Relaxed structures from a DFT study of interstitial O in In2O3 (Ia-3)

They can include metastable forms, forms that only their symmetry keeps from distorting, and reference structures, such as a clean host or a free molecule. Many lattices were held, and may come from another functional. Learned potentials proposed many of the starting structures, and made any amorphous part.

A supercell with the defect (32 In and 49 O atoms), relaxed in r2SCAN:
81
Lattice="0 10.157 0 0 0 -10.157 -10.157 0 0" pbc="T T T"
In -2.636 2.049 -10.095
In -5.115 10.127 -10.148
O -6.523 1.335 -9.18
O -8.695 6.451 -9.157
O -1.426 8.805 -9.194
O -3.66 3.687 -9.131
O -0.984 1.377 -8.783
O -9.173 3.665 -8.817
O -4.099 6.484 -8.829
O -6.057 8.716 -8.81
O -3.79 0.904 -8.681
O -6.411 4.117 -8.747
O -1.324 6.054 -8.746
O -8.819 9.194 -8.736
In -0.001 7.628 -7.951
In -5.1 2.54 -7.945
In -7.948 5.066 -7.616
In -2.871 5.063 -7.625
In -2.191 10.142 -7.598
In -7.283 10.153 -7.611
In -0.004 2.542 -7.289
In -5.072 7.608 -7.284
O -8.823 0.969 -6.504
O -1.33 4.114 -6.495
O -6.421 6.052 -6.518
O -3.745 9.19 -6.499
O -6.055 1.421 -6.411
O -4.111 3.644 -6.417
O -9.181 6.502 -6.423
O -0.964 8.74 -6.416
O -8.721 3.729 -6.053
O -3.65 6.421 -6.058
O -1.427 1.35 -6.031
O -6.5 8.815 -6.05
In -5.085 0.006 -5.074
In -0.006 0.01 -5.077
In -7.617 2.19 -5.076
In -2.534 2.893 -5.069
In -10.123 5.066 -5.082
In -5.106 5.072 -5.116
In -7.618 7.281 -5.084
In -2.556 7.99 -5.098
O -1.39 6.472 -4.19
O -3.652 1.35 -4.103
O -6.515 3.734 -4.11
O -8.732 8.827 -4.117
O -6.05 6.512 -3.754
O -6.423 0.968 -3.651
O -9.192 1.424 -3.743
O -0.948 3.697 -3.709
O -3.775 4.14 -3.726
O -8.812 6.056 -3.654
O -4.119 8.736 -3.74
O -1.348 9.195 -3.652
In -5.059 2.543 -2.881
In -10.147 7.63 -2.898
In -2.284 5.243 -2.714
In -7.967 0.002 -2.542
In -7.255 5.084 -2.547
In -2.897 10.152 -2.532
In -10.143 2.526 -2.208
In -5.106 7.636 -2.199
O -3.771 6.121 -1.465
O -1.358 0.959 -1.416
O -2.393 3.666 -1.354
O -8.79 4.122 -1.435
O -0.981 6.458 -1.385
O -6.444 9.18 -1.429
O -4.185 1.348 -1.339
O -6.023 3.649 -1.346
O -9.203 8.721 -1.338
O -8.73 1.337 -0.972
O -6.508 6.406 -0.961
O -3.657 8.82 -0.954
O -1.117 3.536 -0.591
In -0.005 0 0
In -7.61 2.887 -0.005
In -5.028 5.048 -0.025
In -10.056 5.183 -0.005
In -2.542 7.269 -0.01
In -7.612 7.965 -0.005

A supercell with the defect (32 In and 49 O atoms), relaxed in HSE06:
81
Lattice="0 10.157 0 0 0 -10.157 -10.157 0 0" pbc="T T T"
In -10.051 5.181 -10.155
In -2.639 2.053 -10.098
In -5.115 10.125 -10.148
O -6.522 1.333 -9.174
O -8.694 6.449 -9.153
O -1.427 8.803 -9.189
O -3.666 3.686 -9.127
O -0.993 1.374 -8.783
O -9.16 3.665 -8.811
O -4.093 6.48 -8.832
O -6.063 8.715 -8.812
O -3.789 0.907 -8.686
O -6.41 4.11 -8.747
O -1.322 6.06 -8.746
O -8.822 9.189 -8.737
In -5.1 2.539 -7.944
In -0.002 7.629 -7.949
In -7.945 5.065 -7.613
In -2.869 5.061 -7.627
In -2.194 10.141 -7.599
In -7.287 10.153 -7.611
In -0.005 2.542 -7.292
In -5.072 7.608 -7.287
O -8.826 0.975 -6.503
O -1.33 4.106 -6.494
O -6.42 6.056 -6.518
O -3.748 9.184 -6.498
O -6.062 1.42 -6.411
O -4.107 3.646 -6.418
O -9.177 6.502 -6.422
O -0.971 8.743 -6.416
O -8.723 3.732 -6.054
O -3.652 6.421 -6.067
O -6.502 8.816 -6.057
O -1.428 1.348 -6.035
In -5.087 0.006 -5.074
In -0.008 0.01 -5.077
In -7.618 2.193 -5.077
In -2.535 2.89 -5.071
In -10.126 5.067 -5.082
In -5.106 5.073 -5.116
In -7.62 7.284 -5.085
In -2.556 7.988 -5.099
O -1.396 6.468 -4.182
O -3.655 1.35 -4.097
O -6.515 3.736 -4.105
O -8.735 8.828 -4.11
O -6.058 6.512 -3.757
O -6.423 0.973 -3.653
O -9.185 1.422 -3.744
O -0.954 3.696 -3.708
O -3.775 4.133 -3.731
O -8.815 6.063 -3.657
O -4.115 8.739 -3.741
O -1.348 9.188 -3.653
In -5.061 2.543 -2.881
In -10.149 7.628 -2.895
In -2.289 5.236 -2.712
In -7.964 0 -2.543
In -7.257 5.086 -2.548
In -2.895 10.152 -2.532
In -10.132 2.526 -2.211
In -5.106 7.635 -2.203
O -3.776 6.122 -1.469
O -1.361 0.969 -1.415
O -8.782 4.117 -1.432
O -0.983 6.453 -1.381
O -6.443 9.173 -1.428
O -4.182 1.346 -1.339
O -6.023 3.651 -1.346
O -2.361 3.7 -1.309
O -9.199 8.722 -1.338
O -8.729 1.334 -0.977
O -6.51 6.408 -0.97
O -3.658 8.818 -0.961
O -1.098 3.538 -0.604
In -0.01 0 -0.001
In -7.607 2.884 -0.005
In -5.034 5.051 -0.024
In -2.541 7.268 -0.013
In -7.614 7.964 -0.005

A supercell with the defect (32 In and 49 O atoms), relaxed in PBEsol:
81
Lattice="0 10.157 0 0 0 -10.157 -10.157 0 0" pbc="T T T"
In -2.642 2.047 -10.096
In -5.117 10.126 -10.146
O -6.523 1.335 -9.177
O -8.694 6.451 -9.154
O -1.426 8.804 -9.191
O -3.664 3.684 -9.129
O -0.99 1.376 -8.784
O -9.17 3.667 -8.817
O -6.41 4.114 -8.75
O -4.094 6.479 -8.828
O -6.062 8.715 -8.809
O -3.794 0.9 -8.678
O -1.323 6.056 -8.749
O -8.821 9.192 -8.739
In -0.002 7.628 -7.951
In -5.101 2.539 -7.945
In -7.947 5.064 -7.616
In -2.87 5.062 -7.626
In -2.191 10.14 -7.598
In -7.284 10.152 -7.611
In -0.006 2.542 -7.291
In -5.071 7.607 -7.284
O -8.825 0.971 -6.503
O -1.33 4.11 -6.493
O -6.421 6.053 -6.518
O -3.747 9.187 -6.497
O -6.059 1.418 -6.412
O -4.107 3.646 -6.417
O -9.178 6.499 -6.425
O -0.967 8.741 -6.416
O -8.722 3.727 -6.056
O -3.651 6.42 -6.061
O -6.498 8.814 -6.053
O -1.426 1.35 -6.034
In -5.086 0.006 -5.073
In -0.007 0.01 -5.077
In -7.618 2.189 -5.076
In -2.532 2.894 -5.067
In -10.121 5.064 -5.083
In -5.105 5.072 -5.116
In -7.618 7.281 -5.085
In -2.557 7.991 -5.098
O -1.386 6.471 -4.194
O -3.654 1.35 -4.099
O -6.513 3.734 -4.108
O -8.734 8.827 -4.116
O -6.052 6.51 -3.755
O -6.423 0.971 -3.652
O -9.189 1.422 -3.743
O -0.951 3.699 -3.707
O -3.775 4.136 -3.725
O -8.811 6.06 -3.657
O -4.117 8.739 -3.738
O -1.349 9.192 -3.653
In -5.061 2.543 -2.883
In -10.146 7.63 -2.899
In -2.281 5.244 -2.716
In -7.968 0.002 -2.542
In -7.253 5.086 -2.547
In -2.898 10.152 -2.531
In -10.139 2.526 -2.208
In -5.107 7.636 -2.199
O -3.771 6.122 -1.466
O -1.361 0.966 -1.415
O -8.788 4.121 -1.435
O -0.981 6.461 -1.386
O -6.445 9.177 -1.427
O -4.187 1.348 -1.34
O -6.025 3.651 -1.347
O -2.387 3.69 -1.329
O -9.201 8.725 -1.34
O -8.731 1.336 -0.973
O -6.505 6.407 -0.963
O -3.659 8.82 -0.955
O -1.11 3.533 -0.592
In -0.009 0 -0.001
In -7.61 2.888 -0.005
In -5.027 5.047 -0.026
In -10.053 5.186 -0.007
In -2.541 7.268 -0.012
In -7.614 7.966 -0.006

A supercell with the defect (32 In and 49 O atoms), relaxed in RPBE:
81
Lattice="0 10.157 0 0 0 -10.157 -10.157 0 0" pbc="T T T"
In -2.643 2.036 -10.089
In -5.12 10.123 -10.142
O -6.537 1.329 -9.179
O -8.682 6.447 -9.157
O -1.438 8.809 -9.194
O -3.651 3.686 -9.131
O -0.984 1.382 -8.786
O -9.176 3.659 -8.827
O -4.097 6.488 -8.835
O -6.059 8.701 -8.812
O -3.804 0.893 -8.661
O -6.404 4.12 -8.744
O -1.315 6.051 -8.742
O -8.827 9.195 -8.727
In -0.002 7.627 -7.951
In -5.104 2.54 -7.945
In -7.947 5.064 -7.619
In -2.867 5.061 -7.627
In -2.188 10.14 -7.595
In -7.284 10.15 -7.608
In -0.004 2.543 -7.291
In -5.067 7.606 -7.284
O -8.831 0.968 -6.512
O -1.32 4.116 -6.504
O -6.414 6.051 -6.531
O -3.752 9.192 -6.506
O -6.056 1.429 -6.404
O -4.109 3.633 -6.412
O -9.178 6.51 -6.42
O -0.96 8.732 -6.409
O -8.707 3.732 -6.056
O -3.637 6.414 -6.057
O -1.436 1.347 -6.029
O -6.505 8.82 -6.048
In -5.085 0.008 -5.071
In -0.008 0.013 -5.075
In -7.618 2.187 -5.073
In -2.529 2.898 -5.066
In -10.114 5.064 -5.085
In -5.107 5.071 -5.12
In -7.615 7.281 -5.085
In -2.558 7.995 -5.098
O -1.384 6.473 -4.21
O -3.64 1.345 -4.103
O -6.523 3.74 -4.113
O -8.72 8.837 -4.121
O -6.045 6.52 -3.762
O -9.197 1.437 -3.746
O -0.945 3.696 -3.714
O -3.78 4.144 -3.718
O -4.122 8.728 -3.742
O -6.417 0.969 -3.639
O -8.812 6.058 -3.645
O -1.344 9.198 -3.641
In -5.057 2.546 -2.884
In -10.143 7.635 -2.904
In -2.275 5.253 -2.723
In -7.971 0.007 -2.541
In -7.251 5.085 -2.548
In -2.902 10.15 -2.528
In -10.152 2.528 -2.202
In -5.111 7.637 -2.197
O -8.801 4.123 -1.451
O -3.773 6.119 -1.478
O -1.355 0.957 -1.423
O -2.412 3.67 -1.357
O -0.979 6.471 -1.387
O -6.442 9.182 -1.437
O -4.197 1.353 -1.332
O -6.024 3.639 -1.343
O -9.206 8.712 -1.333
O -8.725 1.332 -0.967
O -6.513 6.398 -0.957
O -3.651 8.824 -0.947
O -1.136 3.539 -0.572
In -7.611 2.889 -0.007
In -5.02 5.043 -0.03
In -10.051 5.19 -0.015
In -2.539 7.266 -0.012
In -7.613 7.966 -0.007
In -0.007 10.156 0.001
